Relaxed crystal structures

Pb2BiSbO6 (R-3), relaxed in r2SCAN:
{"group": "R-3", "cell": {"a": 6.121, "c": 14.004}, "sites": [["Pb", "6c", 0, 0, 0.2686], ["Bi", "3a", 0, 0, 0], ["Sb", "3b", 0, 0, 0.5], ["O", "18f", 0.0483, 0.4473, 0.2541]]}

RhSbO4 (Cmmm), relaxed in r2SCAN:
{"group": "Cmmm", "cell": {"a": 6.432, "b": 6.557, "c": 3.167}, "sites": [["Rh", "2a", 0, 0, 0], ["Sb", "2c", 0.5, 0, 0.5], ["O", "4i", 0, 0.3088, 0], ["O", "4h", 0.1959, 0, 0.5]]}

TlBa2SbO6 (R-3), relaxed in r2SCAN:
{"group": "R-3", "cell": {"a": 5.976, "c": 14.496}, "sites": [["Ba", "6c", 0, 0, 0.2503], ["Tl", "3a", 0, 0, 0], ["Sb", "3b", 0, 0, 0.5], ["O", "18f", 0.6454, 0.8619, 0.0877]]}

TlBa2SbO6 (C2/m), relaxed in r2SCAN:
{"group": "I2/m", "cell": {"a": 5.998, "b": 5.945, "c": 8.381, "beta": 90.19}, "sites": [["Ba", "4i", 0.5016, 0, 0.2495], ["Tl", "2a", 0, 0, 0], ["Sb", "2c", 0, 0, 0.5], ["O", "4i", 0.0474, 0, 0.2646], ["O", "8j", 0.2665, 0.2639, 0.9749]]}

TlBa2SbO6 (P-3m1), relaxed in r2SCAN:
{"group": "P-3m1", "cell": {"a": 6.015, "c": 14.833}, "sites": [["Ba", "2c", 0, 0, 0.2466], ["Ba", "2d", "1/3", "2/3", 0.0923], ["Ba", "2d", "1/3", "2/3", 0.3856], ["Tl", "1a", 0, 0, 0], ["Tl", "2d", "1/3", "2/3", 0.6451], ["Sb", "1b", 0, 0, 0.5], ["Sb", "2d", "1/3", "2/3", 0.8416], ["O", "6i", 0.8251, 0.1749, 0.0858], ["O", "6i", 0.5121, 0.4879, 0.2416], ["O", "6i", 0.8503, 0.1497, 0.4193]]}
